Relaxed structures from a DFT study of the Si vacancy at the C core of the basal 90° Shockley partial in SiC (P63mc)

They can include metastable forms and reference structures, such as a clean host or a free molecule. Learned potentials proposed many of the starting structures, and made any amorphous part.

The defect in the dipole's cell (C448Si447, charge +2), relaxed in r2SCAN:
895
Lattice="19.5304 -20.1947 -1.4829 17.7455 20.1947 1.5496 0 0 12.3107" pbc="T T T"
C 19.101 -17.974 -0.01
Si 20.897 -17.349 -0.003
C 20.986 -15.458 0.012
C 15.69 -15.423 -0.003
Si 17.464 -14.802 0.007
Si 22.778 -14.835 0.016
C 17.501 -12.908 0.023
C 22.818 -12.931 0.034
Si 15.739 -12.275 0.019
Si 21.044 -12.291 0.032
Si 26.392 -12.323 0.048
C 10.43 -10.402 0.016
C 15.737 -10.394 0.031
C 21.054 -10.396 0.045
Si 13.967 -9.776 0.026
Si 19.275 -9.763 0.042
C 8.652 -7.933 -0.01
C 13.943 -7.894 0.037
Si 10.423 -7.351 0.023
Si 15.703 -7.26 0.049
C 10.422 -5.479 0.025
C 31.808 -5.319 0.034
Si 6.93 -4.856 -0.024
Si 28.177 -4.577 0.04
C 7.021 -2.957 0.045
C 33.729 -2.813 0.006
C 28.167 -2.602 0.006
Si 5.207 -2.321 -0.034
Si 31.96 -2.15 -0.013
C 26.401 -10.406 0.055
Si 24.621 -9.754 0.054
C 19.251 -7.865 0.056
C 24.616 -7.837 0.067
C 29.971 -7.829 0.055
Si 21.025 -7.234 0.064
Si 26.399 -7.181 0.068
C 15.648 -5.374 0.068
C 20.969 -5.341 0.082
C 26.382 -5.259 0.082
Si 12.156 -4.811 0.054
Si 17.399 -4.728 0.078
Si 22.74 -4.695 0.093
C 12.041 -2.924 0.118
C 17.28 -2.835 0.1
C 22.621 -2.8 0.121
Si 10.263 -2.4 0.142
Si 15.493 -2.217 0.102
Si 20.797 -2.187 0.111
Si 26.225 -2.075 0.133
C 5.625 -0.51 0.142
C 15.273 -0.333 0.13
C 20.58 -0.303 0.13
Si 18.779 0.324 0.115
C 10.013 -0.508 0.232
Si 13.463 0.286 0.158
Si 24.05 0.371 0.192
C 25.842 -0.218 0.3
C 7.12 -0.693 0.987
C 7.228 -2.236 1.288
C 29.618 -0.193 1.309
Si 31.407 0.388 1.435
Si 6.799 2.731 1.438
Si 18.243 -17.335 1.531
C 18.331 -15.444 1.545
Si 14.835 -14.774 1.538
Si 7.788 -7.338 1.524
C 7.822 -5.448 1.491
Si 9.571 -4.853 1.535
C 4.358 -2.92 1.491
C 30.995 -2.759 1.539
Si 2.642 -2.228 1.488
Si 34.656 -2.187 1.541
Si 29.205 -2.05 1.506
C 2.838 -0.333 1.485
C 34.871 -0.293 1.506
Si 4.613 0.281 1.51
Si 36.668 0.331 1.528
C 4.932 2.154 1.475
C 31.586 2.278 1.508
Si 33.359 2.883 1.526
Si 28.167 3.026 1.529
C 6.83 4.645 1.49
C 28.181 4.877 1.542
Si 29.95 5.456 1.543
Si 10.43 10.435 1.545
C 15.795 12.306 1.535
C 21.1 12.285 1.539
Si 17.576 12.925 1.533
Si 22.868 12.884 1.535
Si 12.238 12.972 1.532
C 17.633 14.818 1.516
C 22.904 14.769 1.523
Si 19.415 15.438 1.512
Si 14.091 15.483 1.512
C 19.533 17.336 1.49
Si 17.789 17.991 1.488
C 23.658 -15.48 1.553
Si 20.112 -14.816 1.554
C 25.493 -12.96 1.579
C 14.858 -12.889 1.555
C 20.154 -12.918 1.569
Si 13.094 -12.267 1.551
Si 18.385 -12.285 1.565
Si 23.715 -12.303 1.577
C 13.088 -10.396 1.562
C 18.39 -10.395 1.577
C 23.727 -10.398 1.589
Si 11.316 -9.798 1.556
Si 16.617 -9.765 1.574
Si 21.945 -9.76 1.588
Si 27.291 -9.753 1.597
C 11.303 -7.926 1.558
C 16.59 -7.874 1.587
C 21.929 -7.855 1.601
C 27.295 -7.825 1.604
Si 13.063 -7.294 1.575
Si 18.356 -7.244 1.596
Si 23.708 -7.214 1.608
Si 29.077 -7.174 1.593
C 13.022 -5.414 1.593
C 18.296 -5.355 1.615
C 23.665 -5.314 1.626
C 29.09 -5.239 1.581
Si 14.762 -4.75 1.608
Si 20.058 -4.715 1.625
Si 30.919 -4.661 1.57
Si 25.446 -4.647 1.632
C 14.648 -2.855 1.634
C 19.935 -2.822 1.647
Si 12.877 -2.243 1.636
Si 18.131 -2.201 1.642
C 10.531 2.102 1.623
C 15.948 2.203 1.633
C 21.254 2.231 1.638
C 26.432 2.395 1.638
Si 12.328 2.78 1.628
Si 17.713 2.839 1.628
Si 22.992 2.88 1.641
C 12.25 4.674 1.592
C 17.622 4.727 1.603
C 22.926 4.766 1.607
Si 8.634 5.279 1.552
Si 14.033 5.335 1.595
Si 19.387 5.366 1.602
Si 24.668 5.437 1.594
C 8.64 7.208 1.552
C 13.998 7.239 1.574
C 19.344 7.26 1.58
C 24.647 7.311 1.574
C 29.956 7.329 1.559
Si 12.21 7.865 1.567
Si 17.562 7.878 1.575
Si 22.873 7.899 1.577
Si 28.183 7.928 1.559
C 12.208 9.775 1.552
C 17.551 9.769 1.557
C 22.86 9.777 1.561
Si 15.775 10.405 1.552
Si 21.088 10.395 1.556
Si 26.4 10.388 1.556
C 25.351 -2.747 1.669
Si 23.489 -2.157 1.666
C 12.564 -0.374 1.715
C 17.926 -0.316 1.656
C 23.221 -0.278 1.717
Si 16.12 0.312 1.662
Si 21.424 0.339 1.674
Si 10.696 0.217 1.77
Si 26.624 0.548 1.882
C 7.028 -2.876 2.681
Si 7.158 0.206 2.767
Si 28.831 0.552 2.813
Si 6.927 -4.804 2.962
Si 5.232 -2.234 2.99
C 32.233 -0.262 2.989
Si 2.01 0.32 3.029
Si 34.028 0.349 3.041
C 7.635 2.069 2.971
C 2.231 2.205 3.022
C 29.009 2.4 3.047
Si 4.045 2.825 3.021
Si 5.933 5.318 3.037
C 16.883 17.359 3.034
C 19.1 -17.973 3.073
Si 20.895 -17.347 3.084
C 20.986 -15.456 3.093
C 15.691 -15.423 3.076
Si 17.465 -14.803 3.086
Si 22.778 -14.831 3.099
C 17.502 -12.909 3.101
C 22.819 -12.929 3.114
Si 15.739 -12.275 3.097
Si 21.044 -12.291 3.111
Si 26.391 -12.323 3.127
C 10.429 -10.4 3.091
C 15.737 -10.393 3.108
C 21.054 -10.396 3.123
C 26.4 -10.406 3.133
Si 13.966 -9.775 3.104
Si 19.275 -9.763 3.12
Si 24.62 -9.754 3.132
C 8.651 -7.927 3.068
C 13.942 -7.892 3.114
C 19.252 -7.865 3.134
C 24.616 -7.837 3.144
C 29.971 -7.83 3.132
Si 10.417 -7.332 3.081
Si 15.702 -7.258 3.126
Si 21.025 -7.234 3.142
Si 26.399 -7.182 3.146
C 10.406 -5.442 3.088
C 15.644 -5.371 3.146
C 31.808 -5.319 3.112
Si 12.154 -4.811 3.132
Si 28.177 -4.577 3.118
C 33.729 -2.813 3.086
C 28.168 -2.602 3.084
Si 31.96 -2.15 3.066
C 5.397 -0.362 3.053
C 34.205 2.239 3.065
Si 9.529 2.671 3.116
Si 30.768 2.947 3.053
C 9.522 4.605 3.108
C 14.943 4.709 3.138
C 20.282 4.74 3.145
C 25.549 4.84 3.134
C 30.814 4.822 3.078
Si 11.322 5.289 3.122
Si 16.718 5.354 3.137
Si 22.036 5.385 3.141
Si 27.303 5.473 3.091
C 11.311 7.211 3.105
C 16.675 7.251 3.117
C 22 7.274 3.118
C 27.298 7.338 3.097
Si 9.532 7.86 3.093
Si 14.888 7.872 3.111
Si 20.223 7.884 3.116
Si 25.524 7.92 3.108
C 9.537 9.781 3.084
C 14.882 9.77 3.094
C 20.208 9.77 3.098
C 25.516 9.788 3.098
Si 13.104 10.414 3.088
Si 18.435 10.398 3.093
Si 23.744 10.395 3.095
C 13.123 12.326 3.074
C 18.45 12.293 3.076
C 23.755 12.284 3.076
Si 14.914 12.941 3.071
Si 20.221 12.906 3.073
C 14.968 14.838 3.055
C 20.264 14.791 3.057
Si 22.027 15.392 3.056
Si 16.765 15.46 3.053
C 20.969 -5.341 3.16
C 26.383 -5.26 3.16
Si 17.397 -4.727 3.156
Si 22.74 -4.695 3.171
C 12.072 -2.924 3.155
C 17.274 -2.834 3.177
C 22.621 -2.8 3.199
Si 10.355 -2.342 3.244
Si 15.484 -2.214 3.177
Si 20.797 -2.187 3.189
Si 26.225 -2.075 3.211
C 15.249 -0.332 3.202
C 20.58 -0.303 3.208
Si 13.425 0.283 3.233
Si 18.779 0.324 3.193
C 13.254 2.17 3.175
C 18.613 2.216 3.171
C 23.871 2.263 3.186
Si 15.033 2.82 3.166
Si 20.365 2.853 3.172
Si 25.573 2.975 3.174
Si 24.051 0.371 3.269
C 9.811 -0.55 3.395
C 25.843 -0.218 3.378
C 8.238 -0.54 4.052
Si 7.854 -2.342 4.388
C 29.619 -0.193 4.388
C 7.763 -5.442 4.543
C 4.431 -2.89 4.544
Si 31.408 0.388 4.515
Si 6.752 2.767 4.532
Si 18.245 -17.334 4.614
C 23.658 -15.476 4.641
C 18.332 -15.443 4.626
Si 14.834 -14.773 4.615
Si 20.114 -14.816 4.636
C 14.857 -12.888 4.632
C 20.155 -12.918 4.648
Si 13.092 -12.265 4.628
Si 18.386 -12.285 4.643
C 13.085 -10.392 4.638
Si 11.312 -9.791 4.629
C 11.295 -7.914 4.626
Si 7.756 -7.324 4.59
Si 9.53 -4.899 4.64
Si 30.92 -4.661 4.648
C 30.995 -2.759 4.618
Si 2.682 -2.217 4.561
Si 34.655 -2.186 4.624
Si 29.205 -2.05 4.584
C 2.854 -0.324 4.572
C 34.866 -0.293 4.592
Si 4.639 0.308 4.577
Si 36.66 0.332 4.619
C 4.91 2.184 4.564
C 31.587 2.278 4.586
Si 33.36 2.883 4.606
Si 28.167 3.026 4.606
C 6.817 4.666 4.579
C 28.181 4.877 4.62
Si 8.626 5.278 4.633
Si 29.95 5.457 4.621
C 8.639 7.207 4.63
C 29.955 7.329 4.637
Si 12.206 7.86 4.643
Si 28.182 7.93 4.637
C 12.206 9.773 4.628
C 17.55 9.769 4.635
C 22.861 9.778 4.634
Si 10.429 10.434 4.622
Si 15.774 10.404 4.629
Si 21.09 10.398 4.632
Si 26.4 10.392 4.635
C 15.795 12.306 4.613
C 21.104 12.289 4.613
Si 17.575 12.925 4.611
Si 22.874 12.892 4.611
Si 12.238 12.972 4.61
C 17.631 14.819 4.596
C 22.913 14.78 4.583
Si 19.412 15.441 4.595
Si 14.091 15.483 4.591
C 19.522 17.339 4.584
Si 17.779 17.992 4.578
C 17.968 19.886 4.563
C 25.492 -12.955 4.662
Si 23.715 -12.302 4.658
C 18.39 -10.395 4.655
C 23.727 -10.398 4.668
Si 16.617 -9.765 4.651
Si 21.945 -9.759 4.666
Si 27.291 -9.754 4.676
C 16.589 -7.873 4.664
C 21.929 -7.855 4.679
C 27.295 -7.826 4.682
Si 13.057 -7.292 4.651
Si 18.356 -7.244 4.674
Si 23.708 -7.214 4.686
Si 29.077 -7.174 4.67
C 13.015 -5.413 4.67
C 18.295 -5.355 4.692
C 23.666 -5.314 4.704
C 29.09 -5.239 4.659
Si 14.756 -4.751 4.686
Si 20.057 -4.715 4.702
Si 25.446 -4.647 4.709
C 9.516 -3.063 4.66
C 14.639 -2.856 4.709
C 19.933 -2.821 4.724
C 25.352 -2.747 4.746
Si 12.865 -2.248 4.733
Si 18.128 -2.201 4.718
Si 23.489 -2.157 4.743
C 17.921 -0.316 4.729
Si 16.111 0.311 4.733
C 10.5 2.073 4.689
C 15.946 2.201 4.708
C 21.255 2.231 4.715
C 26.432 2.395 4.715
Si 12.309 2.767 4.698
Si 17.711 2.838 4.704
Si 22.993 2.88 4.718
C 12.238 4.664 4.668
C 17.621 4.726 4.681
C 22.926 4.766 4.684
Si 14.026 5.33 4.67
Si 19.386 5.366 4.679
Si 24.668 5.437 4.671
C 13.994 7.235 4.651
C 19.343 7.259 4.657
C 24.647 7.311 4.651
Si 17.561 7.878 4.653
Si 22.873 7.9 4.652
C 12.547 -0.378 4.791
C 23.223 -0.278 4.794
Si 21.426 0.339 4.751
Si 10.675 0.187 4.891
Si 26.624 0.548 4.96
Si 7.448 0.224 5.816
Si 28.831 0.552 5.89
C 7.002 -2.958 5.988
C 5.587 -0.357 6.028
C 7.677 2.102 6.046
C 8.639 -7.923 6.138
Si 6.921 -4.835 6.088
Si 5.315 -2.244 6.07
Si 31.96 -2.149 6.146
C 32.233 -0.262 6.071
Si 2.034 0.32 6.112
Si 34.029 0.349 6.126
C 2.235 2.208 6.108
C 34.206 2.24 6.146
C 29.009 2.4 6.124
Si 4.045 2.831 6.109
Si 30.767 2.948 6.131
Si 5.931 5.328 6.126
Si 14.914 12.942 6.149
Si 20.229 12.913 6.15
C 14.968 14.838 6.134
C 20.284 14.803 6.131
Si 22.059 15.411 6.125
Si 16.765 15.461 6.134
C 16.881 17.359 6.121
C 19.107 -17.973 6.156
Si 20.905 -17.351 6.169
C 20.99 -15.459 6.176
C 15.69 -15.421 6.153
Si 17.463 -14.801 6.164
Si 22.783 -14.837 6.186
C 17.5 -12.907 6.178
C 22.82 -12.933 6.197
Si 15.738 -12.274 6.174
Si 21.045 -12.292 6.191
Si 26.393 -12.325 6.209
C 10.427 -10.395 6.167
C 15.736 -10.392 6.186
C 21.055 -10.397 6.201
C 26.401 -10.407 6.213
Si 13.964 -9.774 6.181
Si 19.276 -9.763 6.198
Si 24.621 -9.755 6.211
C 13.938 -7.893 6.19
C 19.251 -7.865 6.211
C 24.616 -7.837 6.222
C 29.971 -7.829 6.21
Si 10.414 -7.343 6.169
Si 15.699 -7.258 6.203
Si 21.025 -7.234 6.22
Si 26.399 -7.182 6.224
C 10.399 -5.486 6.177
C 15.642 -5.372 6.222
C 20.969 -5.341 6.238
C 26.383 -5.26 6.237
C 31.809 -5.319 6.19
Si 12.135 -4.816 6.212
Si 17.395 -4.728 6.233
Si 22.74 -4.695 6.248
Si 28.177 -4.577 6.195
C 12.063 -2.93 6.247
C 33.73 -2.813 6.167
C 28.167 -2.602 6.161
C 13.249 2.166 6.245
C 18.614 2.216 6.246
Si 9.544 2.687 6.197
Si 15.029 2.818 6.239
Si 20.366 2.853 6.248
C 9.532 4.614 6.186
C 14.941 4.707 6.214
C 20.282 4.74 6.222
C 25.549 4.84 6.212
C 30.813 4.823 6.156
Si 11.326 5.293 6.2
Si 16.717 5.353 6.214
Si 22.036 5.385 6.218
Si 27.303 5.474 6.169
C 11.314 7.213 6.183
C 16.674 7.25 6.194
C 22 7.274 6.194
C 27.297 7.338 6.174
Si 9.534 7.86 6.17
Si 14.888 7.871 6.188
Si 20.223 7.884 6.192
Si 25.523 7.921 6.185
C 9.538 9.781 6.162
C 14.882 9.769 6.17
C 20.21 9.771 6.174
C 25.513 9.788 6.173
Si 13.104 10.414 6.164
Si 18.437 10.401 6.17
Si 23.739 10.393 6.171
C 13.124 12.325 6.151
C 18.456 12.298 6.151
C 23.74 12.273 6.152
C 17.271 -2.835 6.253
C 22.621 -2.8 6.276
Si 10.308 -2.393 6.277
Si 15.48 -2.217 6.256
Si 20.796 -2.187 6.266
Si 26.225 -2.075 6.288
C 15.251 -0.334 6.275
C 20.581 -0.303 6.283
Si 13.426 0.279 6.309
Si 18.78 0.324 6.266
Si 24.051 0.371 6.347
C 23.871 2.264 6.264
Si 25.573 2.975 6.251
C 9.882 -0.57 6.538
C 25.844 -0.218 6.456
C 8.306 -0.554 7.216
C 29.617 -0.192 7.465
C 7.767 -5.474 7.65
C 4.441 -2.877 7.623
Si 7.882 -2.378 7.552
Si 2.709 -2.217 7.638
C 2.937 -0.324 7.63
Si 4.76 0.294 7.608
Si 31.405 0.389 7.592
C 4.947 2.175 7.636
Si 6.784 2.767 7.612
C 17.984 19.887 7.647
Si 18.242 -17.332 7.689
C 18.329 -15.441 7.702
Si 14.833 -14.773 7.693
Si 20.111 -14.815 7.712
C 25.497 -12.966 7.745
C 14.857 -12.888 7.709
C 20.153 -12.917 7.725
Si 13.092 -12.266 7.706
Si 18.385 -12.284 7.721
Si 23.719 -12.306 7.737
C 13.086 -10.395 7.716
C 18.39 -10.395 7.733
C 23.729 -10.4 7.746
Si 11.313 -9.796 7.709
Si 16.616 -9.765 7.728
Si 21.946 -9.761 7.744
C 11.295 -7.929 7.71
C 16.588 -7.873 7.741
Si 7.757 -7.338 7.677
Si 13.054 -7.296 7.729
Si 29.078 -7.174 7.748
C 13.013 -5.42 7.748
C 29.09 -5.239 7.736
Si 9.533 -4.912 7.725
Si 30.919 -4.661 7.726
C 30.994 -2.759 7.695
Si 34.663 -2.186 7.701
Si 29.204 -2.05 7.662
C 34.878 -0.293 7.674
Si 36.68 0.331 7.703
C 31.585 2.278 7.664
Si 33.358 2.884 7.683
Si 28.167 3.026 7.684
C 6.829 4.666 7.66
C 12.246 4.668 7.745
C 28.18 4.877 7.697
Si 8.636 5.281 7.713
Si 14.031 5.332 7.747
Si 24.668 5.437 7.749
Si 29.949 5.458 7.698
C 8.642 7.209 7.709
C 13.996 7.237 7.729
C 19.344 7.26 7.734
C 24.647 7.311 7.728
C 29.954 7.331 7.714
Si 12.209 7.863 7.72
Si 17.562 7.879 7.729
Si 22.872 7.898 7.73
Si 28.181 7.933 7.713
C 12.208 9.774 7.705
C 17.552 9.77 7.711
C 22.859 9.774 7.712
Si 10.43 10.435 7.7
Si 15.776 10.406 7.706
Si 21.088 10.396 7.71
Si 26.395 10.396 7.708
C 15.798 12.308 7.689
C 21.099 12.286 7.691
Si 17.58 12.928 7.688
Si 22.866 12.887 7.689
Si 12.238 12.973 7.688
C 17.64 14.821 7.673
C 22.905 14.768 7.665
Si 19.426 15.445 7.671
Si 14.092 15.484 7.67
C 19.551 17.342 7.656
Si 17.798 17.992 7.654
Si 27.292 -9.753 7.753
C 21.93 -7.856 7.757
C 27.295 -7.825 7.759
Si 18.355 -7.245 7.751
Si 23.708 -7.214 7.763
C 18.295 -5.356 7.768
C 23.665 -5.314 7.781
Si 14.753 -4.753 7.764
Si 20.057 -4.716 7.779
Si 25.446 -4.647 7.787
C 9.545 -3.082 7.786
C 14.643 -2.86 7.792
C 19.933 -2.822 7.801
C 25.351 -2.747 7.824
Si 12.864 -2.262 7.806
Si 18.128 -2.202 7.794
Si 23.489 -2.157 7.82
C 17.929 -0.317 7.802
Si 16.125 0.31 7.803
Si 21.424 0.339 7.828
C 10.522 2.075 7.771
C 15.949 2.201 7.78
C 21.254 2.231 7.793
C 26.432 2.395 7.793
Si 12.319 2.77 7.775
Si 17.713 2.839 7.779
Si 22.992 2.88 7.796
C 17.622 4.727 7.757
C 22.926 4.766 7.762
Si 19.387 5.366 7.756
C 12.587 -0.382 7.874
C 23.221 -0.278 7.871
Si 10.727 0.18 7.98
Si 26.624 0.548 8.038
Si 7.524 0.22 8.911
Si 28.83 0.553 8.968
C 7.011 -2.97 9.145
C 5.662 -0.369 9.12
C 32.232 -0.262 9.145
C 7.714 2.097 9.128
C 19.105 -17.972 9.224
Si 20.902 -17.349 9.235
C 20.988 -15.458 9.247
C 15.689 -15.421 9.23
Si 17.462 -14.801 9.241
C 10.428 -10.399 9.248
C 8.641 -7.931 9.225
Si 6.926 -4.847 9.185
C 33.729 -2.813 9.24
C 28.167 -2.602 9.239
Si 5.332 -2.254 9.151
Si 31.96 -2.149 9.221
Si 2.11 0.313 9.189
Si 34.027 0.351 9.198
C 2.262 2.2 9.19
C 34.204 2.241 9.222
C 29.008 2.401 9.202
Si 4.082 2.801 9.195
Si 30.766 2.948 9.208
C 4.143 4.699 9.207
C 30.812 4.824 9.233
Si 5.946 5.308 9.213
Si 27.303 5.474 9.246
Si 9.536 7.862 9.248
C 9.539 9.783 9.239
C 14.884 9.771 9.248
Si 13.106 10.416 9.242
Si 18.437 10.401 9.247
Si 23.737 10.389 9.249
C 13.125 12.327 9.228
C 18.456 12.298 9.23
C 23.737 12.266 9.23
Si 14.916 12.943 9.226
Si 20.229 12.914 9.228
C 14.973 14.839 9.211
C 20.287 14.806 9.211
Si 22.063 15.418 9.201
Si 16.772 15.462 9.21
C 16.894 17.36 9.197
Si 22.781 -14.838 9.256
C 17.5 -12.907 9.256
C 22.818 -12.933 9.27
Si 15.738 -12.274 9.252
Si 21.045 -12.292 9.267
Si 26.395 -12.323 9.285
C 15.736 -10.393 9.263
C 21.055 -10.396 9.278
C 26.402 -10.406 9.289
Si 13.965 -9.775 9.258
Si 19.275 -9.763 9.275
Si 24.622 -9.754 9.288
C 13.939 -7.894 9.269
C 19.251 -7.865 9.288
C 24.616 -7.837 9.3
C 29.972 -7.829 9.287
Si 10.416 -7.35 9.251
Si 15.7 -7.259 9.281
Si 21.025 -7.234 9.297
Si 26.399 -7.181 9.302
C 10.404 -5.496 9.266
C 15.645 -5.374 9.299
C 20.969 -5.342 9.315
C 26.382 -5.259 9.315
C 31.809 -5.319 9.267
Si 12.142 -4.824 9.292
Si 17.397 -4.729 9.31
Si 22.739 -4.695 9.325
Si 28.177 -4.577 9.273
C 12.079 -2.945 9.341
C 17.276 -2.837 9.332
Si 15.486 -2.22 9.333
Si 20.796 -2.188 9.343
C 15.285 -0.336 9.346
Si 18.778 0.323 9.345
C 13.269 2.169 9.319
C 18.612 2.215 9.324
C 23.87 2.264 9.342
Si 9.576 2.691 9.274
Si 15.04 2.823 9.315
Si 20.365 2.853 9.326
Si 25.572 2.975 9.329
C 9.545 4.618 9.265
C 14.947 4.711 9.291
C 20.281 4.74 9.3
C 25.549 4.84 9.289
Si 11.335 5.299 9.277
Si 16.721 5.355 9.291
Si 22.036 5.385 9.296
C 11.317 7.217 9.261
C 16.677 7.252 9.271
C 22 7.273 9.273
C 27.298 7.339 9.251
Si 14.891 7.873 9.264
Si 20.223 7.884 9.27
Si 25.523 7.921 9.262
C 20.209 9.769 9.252
C 25.513 9.788 9.251
C 22.621 -2.8 9.354
Si 10.327 -2.418 9.362
Si 26.225 -2.075 9.366
C 20.58 -0.303 9.361
Si 13.484 0.281 9.368
Si 24.05 0.371 9.425
C 25.842 -0.218 9.534
C 9.965 -0.595 9.619
C 8.435 -0.55 10.282
C 29.617 -0.193 10.543
C 7.764 -5.471 10.747
C 4.442 -2.905 10.7
Si 7.878 -2.341 10.662
Si 2.707 -2.225 10.723
Si 29.204 -2.05 10.739
C 3.01 -0.337 10.743
C 34.876 -0.292 10.74
Si 31.405 0.388 10.669
C 4.998 2.144 10.743
C 31.585 2.278 10.741
Si 6.847 2.708 10.715
C 22.906 14.763 10.744
Si 19.429 15.445 10.747
Si 14.092 15.483 10.746
C 19.561 17.345 10.734
Si 17.809 17.992 10.732
C 18.03 19.886 10.725
Si 18.242 -17.333 10.762
C 18.329 -15.443 10.778
Si 14.833 -14.774 10.771
Si 20.111 -14.815 10.786
C 25.494 -12.962 10.815
C 14.857 -12.889 10.787
C 20.153 -12.917 10.801
Si 13.093 -12.267 10.784
Si 18.385 -12.284 10.798
Si 23.717 -12.304 10.811
C 13.088 -10.396 10.795
C 18.39 -10.395 10.81
C 23.728 -10.399 10.823
Si 11.315 -9.798 10.79
Si 16.616 -9.765 10.806
Si 21.945 -9.76 10.821
Si 27.292 -9.752 10.831
C 11.3 -7.927 10.793
C 16.589 -7.874 10.819
C 21.929 -7.855 10.834
C 27.295 -7.824 10.837
Si 7.757 -7.343 10.76
Si 13.06 -7.296 10.81
Si 18.356 -7.245 10.829
Si 23.708 -7.213 10.841
Si 29.078 -7.173 10.826
C 13.023 -5.419 10.829
C 18.296 -5.356 10.847
C 29.09 -5.238 10.814
Si 9.531 -4.918 10.801
Si 14.763 -4.755 10.842
Si 30.919 -4.661 10.803
C 30.994 -2.759 10.772
Si 34.659 -2.186 10.773
Si 4.896 0.261 10.75
Si 36.676 0.333 10.762
C 10.563 2.077 10.848
Si 12.344 2.781 10.849
Si 33.357 2.884 10.76
Si 28.167 3.026 10.761
C 6.85 4.633 10.752
C 12.257 4.676 10.823
C 17.623 4.727 10.835
C 22.926 4.766 10.84
C 28.18 4.877 10.775
Si 8.645 5.284 10.789
Si 14.038 5.337 10.824
Si 19.387 5.366 10.834
Si 24.668 5.437 10.826
Si 29.949 5.457 10.776
C 8.643 7.211 10.786
C 14 7.241 10.806
C 19.344 7.26 10.813
C 24.647 7.311 10.806
C 29.955 7.33 10.792
Si 12.212 7.867 10.797
Si 17.563 7.879 10.808
Si 22.872 7.897 10.808
Si 28.182 7.93 10.792
C 12.209 9.777 10.783
C 17.552 9.77 10.79
C 22.858 9.773 10.792
Si 10.43 10.436 10.778
Si 15.776 10.406 10.784
Si 21.088 10.395 10.788
Si 26.396 10.391 10.79
C 15.798 12.308 10.768
C 21.098 12.284 10.77
Si 17.58 12.927 10.766
Si 22.866 12.882 10.764
Si 12.239 12.973 10.765
C 17.642 14.822 10.751
C 23.665 -5.314 10.859
Si 20.058 -4.716 10.857
Si 25.445 -4.647 10.864
C 9.517 -3.092 10.898
C 14.648 -2.864 10.877
C 19.935 -2.822 10.879
C 25.351 -2.746 10.901
Si 12.874 -2.264 10.882
Si 18.132 -2.202 10.873
Si 23.488 -2.157 10.898
C 12.679 -0.383 10.923
C 17.928 -0.317 10.886
C 23.221 -0.278 10.949
Si 16.124 0.311 10.888
Si 21.423 0.339 10.906
C 15.948 2.202 10.862
C 21.254 2.231 10.871
C 26.432 2.395 10.871
Si 17.713 2.839 10.859
Si 22.992 2.88 10.874
Si 10.893 0.174 10.999
Si 26.623 0.548 11.116
Si 28.83 0.553 12.046
Si 8.291 0.146 12.082
C 32.233 -0.262 12.221
Si 2.055 0.316 12.24
C 7.83 2.037 12.24
Si 34.028 0.35 12.271
C 2.245 2.203 12.251
C 34.204 2.24 12.297
C 29.008 2.4 12.28
Si 4.063 2.811 12.255
Si 30.767 2.947 12.286
C 9.561 4.641 12.339
C 4.135 4.705 12.271
C 30.813 4.823 12.311
Si 5.941 5.314 12.275
Si 27.303 5.473 12.324
C 11.321 7.224 12.338
C 16.677 7.252 12.349
C 27.298 7.338 12.33
Si 9.537 7.862 12.326
Si 14.89 7.874 12.343
Si 20.223 7.883 12.349
Si 25.523 7.919 12.341
C 9.539 9.782 12.317
C 14.883 9.771 12.326
C 20.209 9.769 12.331
C 25.513 9.786 12.331
Si 13.105 10.415 12.321
Si 18.437 10.4 12.326
Si 23.737 10.388 12.327
C 13.124 12.326 12.306
C 18.455 12.296 12.309
C 23.736 12.266 12.31
Si 14.915 12.942 12.303
Si 20.228 12.909 12.306
C 14.97 14.838 12.287
C 20.284 14.799 12.29
Si 22.06 15.395 12.277
Si 16.767 15.46 12.285
C 16.886 17.358 12.265
C 13.262 2.172 12.408
C 18.612 2.216 12.403
C 23.87 2.264 12.42
Si 9.622 2.737 12.352
Si 15.038 2.823 12.398
Si 20.365 2.853 12.405
Si 25.572 2.975 12.407
C 14.946 4.711 12.371
C 20.282 4.74 12.378
C 25.549 4.84 12.367
Si 11.346 5.31 12.354
Si 16.72 5.355 12.37
Si 22.036 5.385 12.375
C 22.001 7.274 12.352
C 17.996 19.886 13.78
